Relaxed structures: F-43m InAs(100) on Pna21 BiInO3(110)

4 cells of InAs(100) on 1 of BiInO3(110), with [01-1] along [1-10]; the film is strained by −3.3% and −4.8% in the plane and +4.7% along its normal. The learned potential PET-MAD placed the film on the substrate, for up to three pairs of terminations. DFT then relaxed up to 6 Å on each side of the interface, with the rest of the substrate held and the rest of the film rigid, and the same atoms of each slab alone.

The interface (32 As, 20 Bi, 52 In and 60 O atoms), relaxed in r2SCAN+rVV10:
164
Lattice="8.1991 0 0 0 8.3225 0 0 0 60.48" pbc="T T F"
Bi 1.804 0.416 7.633
O 8.114 0.907 8.135
O 2.711 2.173 8.106
Bi 5.139 3.819 8.579
O 5.202 5.979 9.343
O 7.079 3.942 9.417
O 5.282 1.857 9.595
O 2.564 8.061 9.605
In 7.414 1.817 9.852
In 3.12 1.898 10.121
In 7.22 5.972 10.113
In 3.18 6.12 10.154
O 3.714 3.993 10.283
O 1.121 5.635 10.567
O 7.459 8 10.778
O 1.075 1.941 10.891
Bi 5.439 0.095 11.886
Bi 1.204 8.309 11.884
O 6.498 1.951 12.121
O 6.731 5.35 12.114
O 3.477 1.27 12.153
O 3.807 6.123 12.179
Bi 0.74 4.209 12.305
Bi 4.824 4.16 12.382
O 2.684 3.883 13.494
O 0.893 6.141 13.476
O 0.854 1.204 13.753
O 6.38 8.034 13.882
In 2.922 1.855 14.16
In 7.024 1.855 14.162
In 2.926 6.017 14.161
In 7.023 6.017 14.158
O 7.666 3.872 14.438
O 4.994 5.366 14.568
O 3.162 8.034 14.819
O 4.948 1.941 14.881
Bi 1.009 8.309 15.971
Bi 5.099 8.309 15.961
O 2.078 1.941 16.188
O 2.394 5.366 16.161
O 7.619 6.102 16.225
O 7.304 1.204 16.252
Bi 0.489 4.148 16.441
Bi 4.598 4.148 16.452
O 4.749 6.102 17.532
O 6.535 3.872 17.594
O 4.703 1.204 17.845
O 2.031 8.034 17.974
In 2.675 1.855 18.254
In 6.772 1.855 18.251
In 2.673 6.017 18.25
In 6.776 6.017 18.253
O 3.317 3.872 18.53
O 0.645 5.366 18.659
O 7.012 8.034 18.911
O 0.599 1.941 18.973
Bi 0.75 8.309 20.053
Bi 4.859 8.309 20.063
O 2.954 1.204 20.343
O 5.928 1.941 20.28
O 6.244 5.366 20.253
O 3.27 6.102 20.317
Bi 0.249 4.148 20.544
Bi 4.339 4.148 20.533
O 0.4 6.102 21.624
O 2.186 3.872 21.685
O 0.354 1.204 21.937
O 5.881 8.034 22.066
In 2.422 1.855 22.343
In 6.525 1.855 22.346
In 2.426 6.017 22.345
In 6.523 6.017 22.342
O 7.167 3.872 22.622
O 4.495 5.366 22.751
O 2.769 8.04 22.866
O 4.471 1.897 23.116
Bi 4.618 8.242 24.018
Bi 0.524 8.216 24.087
O 1.557 1.938 24.282
O 1.843 5.597 24.336
O 6.801 1.034 24.416
O 7.075 6.146 24.436
Bi 0.026 4.198 24.639
Bi 4.091 4.13 24.7
O 6.053 3.718 25.541
O 4.322 6.015 25.818
O 1.457 8.164 26.027
In 2.092 1.89 26.326
In 6.318 1.726 26.363
In 2.237 6.122 26.413
In 6.339 5.984 26.509
O 4.174 1.293 26.601
O 2.62 3.908 26.57
O 0.216 5.446 26.843
O 0.04 2.34 27.017
O 6.271 7.991 27.302
O 6.217 4.557 28.15
O 2.639 7.223 28.218
In 0.055 3.962 28.421
In 4.445 8.302 28.382
Bi 0.552 7.928 28.59
Bi 4.276 4.228 28.919
As 0.826 1.926 30.174
As 4.868 1.894 30.253
As 0.627 5.821 30.348
As 4.787 6.406 30.44
In 6.985 1.804 31.84
In 2.8 1.937 31.904
In 2.692 6.124 31.927
In 6.82 5.969 31.98
As 6.83 3.858 33.489
As 2.746 4.017 33.488
As 6.853 8.1 33.494
As 2.718 8.192 33.503
In 0.686 3.972 35.098
In 4.786 3.972 35.098
In 0.686 8.133 35.098
In 4.786 8.133 35.098
As 0.686 1.891 36.677
As 4.786 1.891 36.677
As 0.686 6.053 36.677
As 4.786 6.053 36.677
In 2.736 1.891 38.286
In 6.835 1.891 38.286
In 2.736 6.053 38.286
In 6.835 6.053 38.286
As 2.736 3.972 39.864
As 6.835 3.972 39.864
As 2.736 8.133 39.864
As 6.835 8.133 39.864
In 0.686 3.972 41.473
In 4.786 3.972 41.473
In 0.686 8.133 41.473
In 4.786 8.133 41.473
As 0.686 1.891 43.051
As 4.786 1.891 43.051
As 0.686 6.053 43.051
As 4.786 6.053 43.051
In 2.736 1.891 44.66
In 6.835 1.891 44.66
In 2.736 6.053 44.66
In 6.835 6.053 44.66
As 2.736 3.972 46.239
As 6.835 3.972 46.239
As 2.736 8.133 46.239
As 6.835 8.133 46.239
In 0.686 3.972 47.848
In 4.786 3.972 47.848
In 0.686 8.133 47.848
In 4.786 8.133 47.848
As 0.686 1.881 49.412
As 4.789 1.902 49.411
As 4.786 6.042 49.412
As 0.689 6.063 49.411
In 2.737 1.894 51.036
In 6.838 1.896 51.037
In 2.738 6.057 51.037
In 6.837 6.055 51.036
As 2.31 3.975 52.681
As 7.281 3.977 52.686
As 3.181 8.138 52.686
As 6.41 8.136 52.681
In 4.796 3.961 52.885
In 0.696 8.123 52.885

The strained slab of F-43m InAs(100) alone (32 As and 32 In atoms), relaxed in r2SCAN+rVV10:
64
Lattice="8.1991 0 0 0 8.3225 0 0 0 35.84" pbc="T T F"
In 0.654 3.971 6.422
In 4.753 8.133 6.422
As 0.654 1.472 6.663
As 4.753 2.309 6.663
As 4.753 5.633 6.663
As 0.654 6.47 6.663
In 2.703 1.889 8.355
In 6.803 1.889 8.354
In 2.704 6.051 8.354
In 6.803 6.051 8.355
As 2.694 3.97 9.947
As 6.814 3.97 9.947
As 2.715 8.131 9.948
As 6.794 8.131 9.947
In 0.655 3.972 11.55
In 4.754 3.972 11.55
In 0.655 8.134 11.55
In 4.754 8.134 11.55
As 0.655 1.892 13.129
As 4.754 1.892 13.129
As 0.655 6.053 13.129
As 4.754 6.053 13.129
In 2.705 1.892 14.738
In 6.804 1.892 14.738
In 2.705 6.053 14.738
In 6.804 6.053 14.738
As 2.705 3.972 16.316
As 6.804 3.972 16.316
As 2.705 8.133 16.316
As 6.804 8.133 16.316
In 0.655 3.972 17.925
In 4.754 3.972 17.925
In 0.655 8.134 17.925
In 4.754 8.134 17.925
As 0.655 1.892 19.504
As 4.754 1.892 19.504
As 0.655 6.053 19.504
As 4.754 6.053 19.504
In 2.705 1.892 21.113
In 6.804 1.892 21.113
In 2.705 6.053 21.113
In 6.804 6.053 21.113
As 2.705 3.972 22.691
As 6.804 3.972 22.691
As 2.705 8.133 22.691
As 6.804 8.133 22.691
In 0.655 3.972 24.3
In 4.754 3.972 24.3
In 0.655 8.134 24.3
In 4.754 8.134 24.3
As 0.655 1.881 25.865
As 4.758 1.902 25.863
As 4.755 6.043 25.865
As 0.658 6.063 25.863
In 2.706 1.894 27.488
In 6.806 1.896 27.489
In 2.707 6.058 27.489
In 6.805 6.056 27.488
As 2.279 3.975 29.133
As 7.249 3.977 29.138
As 3.15 8.138 29.138
As 6.378 8.136 29.133
In 4.765 3.962 29.338
In 0.665 8.123 29.338

The interface (32 As, 20 Bi, 52 In and 60 O atoms), relaxed in r2SCAN+rVV10:
164
Lattice="8.1991 0 0 0 8.3225 0 0 0 60.48" pbc="T T F"
Bi 1.261 4.362 7.549
O 3.09 5.416 7.533
O 2.349 2.658 7.721
Bi 4.95 4.159 7.85
O 7.081 3.834 8.752
O 5.376 6.034 8.752
O 5.213 1.299 9.293
In 3.099 1.834 9.46
O 1.119 5.329 9.537
In 3.251 6.17 9.506
In 7.194 1.912 9.605
O 2.621 8.103 9.551
O 3.977 3.887 9.747
In 7.242 5.916 9.668
O 7.491 7.995 10.113
O 0.988 1.921 10.287
Bi 5.25 0.14 11.27
Bi 1.196 8.311 11.272
O 3.462 1.424 11.648
O 6.447 1.985 11.638
O 6.73 5.253 11.603
O 3.694 6.002 11.591
Bi 4.791 4.104 11.861
Bi 0.742 4.079 11.992
O 0.891 6.053 12.918
O 2.623 3.877 13.108
O 0.854 1.204 13.256
O 6.38 8.034 13.385
In 2.922 1.855 13.662
In 7.024 1.855 13.665
In 2.926 6.017 13.664
In 7.023 6.017 13.661
O 7.666 3.872 13.941
O 4.994 5.366 14.07
O 3.162 8.034 14.322
O 4.948 1.941 14.383
Bi 1.009 8.309 15.474
Bi 5.099 8.309 15.463
O 2.078 1.941 15.69
O 2.394 5.366 15.664
O 7.619 6.102 15.727
O 7.304 1.204 15.754
Bi 0.489 4.148 15.944
Bi 4.598 4.148 15.954
O 4.749 6.102 17.034
O 6.535 3.872 17.096
O 4.703 1.204 17.348
O 2.031 8.034 17.477
In 2.675 1.855 17.757
In 6.772 1.855 17.754
In 2.673 6.017 17.753
In 6.776 6.017 17.756
O 3.317 3.872 18.033
O 0.645 5.366 18.162
O 7.012 8.034 18.414
O 0.599 1.941 18.475
Bi 0.75 8.309 19.555
Bi 4.859 8.309 19.566
O 2.954 1.204 19.846
O 5.928 1.941 19.782
O 6.244 5.366 19.755
O 3.27 6.102 19.819
Bi 0.249 4.148 20.046
Bi 4.339 4.148 20.036
O 0.4 6.102 21.126
O 2.186 3.872 21.188
O 0.354 1.204 21.44
O 5.881 8.034 21.569
In 2.422 1.855 21.846
In 6.525 1.855 21.849
In 2.426 6.017 21.848
In 6.523 6.017 21.845
O 7.167 3.872 22.125
O 4.495 5.366 22.254
O 4.45 1.912 22.527
O 2.652 8.053 22.519
Bi 4.571 0.028 23.649
Bi 0.511 8.304 23.597
O 1.797 5.445 23.808
O 6.812 1.217 23.949
O 1.509 1.96 23.866
O 7.112 6.08 23.875
Bi 0.032 4.16 24.082
Bi 4.075 4.04 24.25
O 4.252 6.042 25.183
O 4.178 1.421 25.449
O 5.989 3.857 25.443
O 1.507 8.108 25.608
In 6.249 5.983 25.814
In 6.229 1.765 25.925
In 2.236 5.996 25.926
In 2.08 1.904 25.975
O 2.609 3.91 26
O 0.095 5.787 26.484
O 6.392 7.936 26.613
O 8.048 1.877 26.959
Bi 0.186 7.78 27.468
O 2.897 6.827 27.817
O 2.171 1.437 28.071
Bi 3.993 0.42 28.354
In 0.417 2.279 29.064
In 3.105 5.554 29.484
As 0.32 4.621 30.163
As 7.83 0.014 30.341
As 4.16 3.352 30.292
As 3.833 7.747 30.807
In 6.218 4.236 31.725
In 2.078 3.841 32.029
In 1.586 8.112 32.048
In 6.008 0.061 32.191
As 1.924 1.829 33.63
As 6.048 2.243 33.573
As 1.933 5.999 33.583
As 6.06 6.152 33.555
In 3.988 1.965 35.192
In 8.088 1.965 35.192
In 3.988 6.127 35.192
In 8.088 6.127 35.192
As 3.988 4.046 36.77
As 8.088 4.046 36.77
As 3.988 8.207 36.77
As 8.088 8.207 36.77
In 1.938 4.046 38.379
In 6.038 4.046 38.379
In 1.938 8.207 38.379
In 6.038 8.207 38.379
As 1.938 1.965 39.957
As 6.038 1.965 39.957
As 1.938 6.126 39.957
As 6.038 6.126 39.957
In 3.988 1.965 41.566
In 8.088 1.965 41.566
In 3.988 6.127 41.566
In 8.088 6.127 41.566
As 3.988 4.046 43.145
As 8.088 4.046 43.145
As 3.988 8.207 43.145
As 8.088 8.207 43.145
In 1.938 4.046 44.754
In 6.038 4.046 44.754
In 1.938 8.207 44.754
In 6.038 8.207 44.754
As 1.938 1.965 46.332
As 6.038 1.965 46.332
As 1.938 6.126 46.332
As 6.038 6.126 46.332
In 3.988 1.965 47.941
In 8.088 1.965 47.941
In 3.988 6.127 47.941
In 8.088 6.127 47.941
As 3.988 4.035 49.506
As 8.091 4.056 49.505
As 3.991 8.217 49.505
As 8.088 8.197 49.506
In 6.039 4.048 51.129
In 1.94 4.05 51.131
In 1.94 8.21 51.129
In 6.04 8.212 51.131
As 1.512 1.968 52.774
As 6.483 1.97 52.779
As 2.383 6.131 52.779
As 5.612 6.129 52.774
In 3.998 1.954 52.979
In 8.098 6.116 52.979

The interface (32 As, 20 Bi, 52 In and 60 O atoms), relaxed in r2SCAN+rVV10:
164
Lattice="8.1991 0 0 0 8.3225 0 0 0 60.48" pbc="T T F"
Bi 1.261 4.362 6.9
O 3.09 5.416 6.885
O 2.349 2.658 7.072
Bi 4.95 4.159 7.202
O 7.081 3.834 8.103
O 5.376 6.034 8.104
O 5.213 1.299 8.644
In 3.099 1.834 8.812
O 1.119 5.329 8.888
In 3.251 6.17 8.857
O 2.621 8.103 8.902
In 7.194 1.912 8.956
In 7.242 5.916 9.019
O 3.977 3.887 9.098
O 7.491 7.995 9.464
O 0.988 1.921 9.638
Bi 5.25 0.14 10.622
Bi 1.196 8.311 10.623
O 3.694 6.002 10.943
O 3.462 1.424 10.999
O 6.447 1.985 10.989
O 6.73 5.253 10.954
Bi 4.791 4.104 11.212
Bi 0.742 4.079 11.343
O 0.891 6.053 12.269
O 2.623 3.877 12.46
O 0.854 1.204 12.607
O 6.38 8.034 12.736
In 2.922 1.855 13.013
In 7.024 1.855 13.016
In 2.926 6.017 13.015
In 7.023 6.017 13.012
O 7.666 3.872 13.292
O 4.994 5.366 13.421
O 4.948 1.941 13.734
O 3.162 8.034 13.673
Bi 1.009 8.309 14.825
Bi 5.099 8.309 14.815
O 2.078 1.941 15.041
O 2.394 5.366 15.015
O 7.304 1.204 15.105
O 7.619 6.102 15.078
Bi 0.489 4.148 15.295
Bi 4.598 4.148 15.305
O 6.535 3.872 16.447
O 4.749 6.102 16.385
O 4.703 1.204 16.699
O 2.031 8.034 16.828
In 2.675 1.855 17.108
In 6.772 1.855 17.105
In 2.673 6.017 17.104
In 6.776 6.017 17.107
O 3.317 3.872 17.384
O 0.645 5.366 17.513
O 0.599 1.941 17.826
O 7.012 8.034 17.765
Bi 0.75 8.309 18.906
Bi 4.859 8.309 18.917
O 5.928 1.941 19.134
O 6.244 5.366 19.107
O 2.954 1.204 19.197
O 3.27 6.102 19.17
Bi 0.249 4.148 19.397
Bi 4.339 4.148 19.387
O 2.186 3.872 20.539
O 0.4 6.102 20.477
O 0.354 1.204 20.791
O 5.881 8.034 20.92
In 2.422 1.855 21.197
In 6.525 1.855 21.2
In 2.426 6.017 21.199
In 6.523 6.017 21.196
O 7.167 3.872 21.476
O 4.495 5.366 21.605
O 2.701 8.03 21.824
O 4.454 1.92 21.975
Bi 0.504 8.299 22.998
Bi 4.628 8.287 22.96
O 1.622 1.901 23.185
O 1.972 5.443 23.225
O 7.117 6.171 23.213
O 6.809 1.163 23.288
Bi 0.037 4.235 23.527
Bi 4.144 4.219 23.529
O 6.093 3.922 24.54
O 4.318 6.088 24.712
O 4.269 1.094 25.07
O 1.473 8.031 25.083
In 2.237 1.913 25.17
In 6.37 1.923 25.27
In 2.179 5.938 25.344
In 6.386 6.046 25.281
O 0.136 5.341 25.504
O 2.864 3.865 25.68
O 0.194 1.942 25.883
O 6.575 8.021 25.997
Bi 0.428 0.11 26.977
Bi 4.378 0.135 27.171
O 2.485 1.356 27.286
O 2.158 6.677 27.32
As 5.602 2.499 27.815
In 3.041 3.38 27.856
As 1.604 5.493 28.604
In 6.933 5.77 28.984
In 7.067 1.898 29.965
In 3.58 5.953 30.35
As 3.706 0.159 30.821
As 7.724 7.863 30.826
As 3.723 3.422 30.931
As 7.775 4.127 31.022
In 1.638 8.095 32.481
In 5.674 8.07 32.533
In 1.716 3.888 32.574
In 5.694 3.898 32.609
As 1.607 1.824 34.138
As 5.707 1.824 34.138
As 1.607 5.986 34.138
As 5.707 5.986 34.138
In 3.657 1.825 35.747
In 7.757 1.825 35.747
In 3.657 5.986 35.747
In 7.757 5.986 35.747
As 3.657 3.905 37.326
As 7.757 3.905 37.326
As 3.657 8.066 37.326
As 7.757 8.066 37.326
In 1.608 3.905 38.935
In 5.707 3.905 38.935
In 1.608 8.066 38.935
In 5.707 8.066 38.935
As 1.607 1.824 40.513
As 5.707 1.824 40.513
As 1.607 5.986 40.513
As 5.707 5.986 40.513
In 3.657 1.825 42.122
In 7.757 1.825 42.122
In 3.657 5.986 42.122
In 7.757 5.986 42.122
As 3.657 3.905 43.7
As 7.757 3.905 43.7
As 3.657 8.066 43.7
As 7.757 8.066 43.7
In 1.608 3.905 45.309
In 5.707 3.905 45.309
In 1.608 8.066 45.309
In 5.707 8.066 45.309
As 1.607 1.824 46.888
As 5.707 1.824 46.888
As 1.607 5.986 46.888
As 5.707 5.986 46.888
In 3.678 1.831 48.491
In 7.736 1.831 48.492
In 3.636 5.992 48.492
In 7.778 5.992 48.491
As 3.663 3.909 50.095
As 7.755 3.911 50.095
As 3.656 8.072 50.095
As 7.762 8.071 50.095
In 1.61 3.441 51.643
In 5.71 7.602 51.643
In 1.608 0.201 51.658
In 5.708 4.362 51.658
As 1.588 1.83 53.592
As 5.688 5.991 53.592

The strained slab of F-43m InAs(100) alone (32 As and 32 In atoms), relaxed in r2SCAN+rVV10:
64
Lattice="8.1991 0 0 0 8.3225 0 0 0 40.32" pbc="T T F"
As 6.393 3.228 7.169
As 2.121 5.416 7.23
In 3.943 3.621 8.072
In 7.981 5.091 8.58
In 7.136 1.622 9.154
In 3.157 6.494 9.391
As 7.648 7.606 10.228
As 3.611 0.459 10.406
As 3.814 4.21 10.605
As 7.937 3.602 10.696
In 1.545 8.107 11.993
In 5.605 8.053 12.014
In 1.79 3.907 12.193
In 5.841 3.929 12.176
As 1.634 1.839 13.687
As 5.734 1.839 13.687
As 1.634 6 13.687
As 5.734 6 13.687
In 3.684 1.839 15.296
In 7.784 1.839 15.296
In 3.684 6.001 15.296
In 7.784 6.001 15.296
As 3.684 3.92 16.875
As 7.784 3.92 16.875
As 3.684 8.081 16.875
As 7.784 8.081 16.875
In 1.634 3.92 18.484
In 5.734 3.92 18.484
In 1.634 8.081 18.484
In 5.734 8.081 18.484
As 1.634 1.839 20.062
As 5.734 1.839 20.062
As 1.634 6 20.062
As 5.734 6 20.062
In 3.684 1.839 21.671
In 7.784 1.839 21.671
In 3.684 6.001 21.671
In 7.784 6.001 21.671
As 3.684 3.92 23.249
As 7.784 3.92 23.249
As 3.684 8.081 23.249
As 7.784 8.081 23.249
In 1.634 3.92 24.858
In 5.734 3.92 24.858
In 1.634 8.081 24.858
In 5.734 8.081 24.858
As 1.634 1.839 26.437
As 5.734 1.839 26.437
As 1.634 6 26.437
As 5.734 6 26.437
In 3.705 1.845 28.04
In 7.763 1.846 28.041
In 3.663 6.007 28.041
In 7.804 6.007 28.04
As 3.69 3.924 29.644
As 7.782 3.926 29.644
As 3.682 8.087 29.644
As 7.789 8.086 29.644
In 1.635 0.216 31.206
In 1.637 3.456 31.192
In 5.735 4.377 31.206
In 5.737 7.617 31.192
As 1.615 1.845 33.141
As 5.715 6.006 33.141
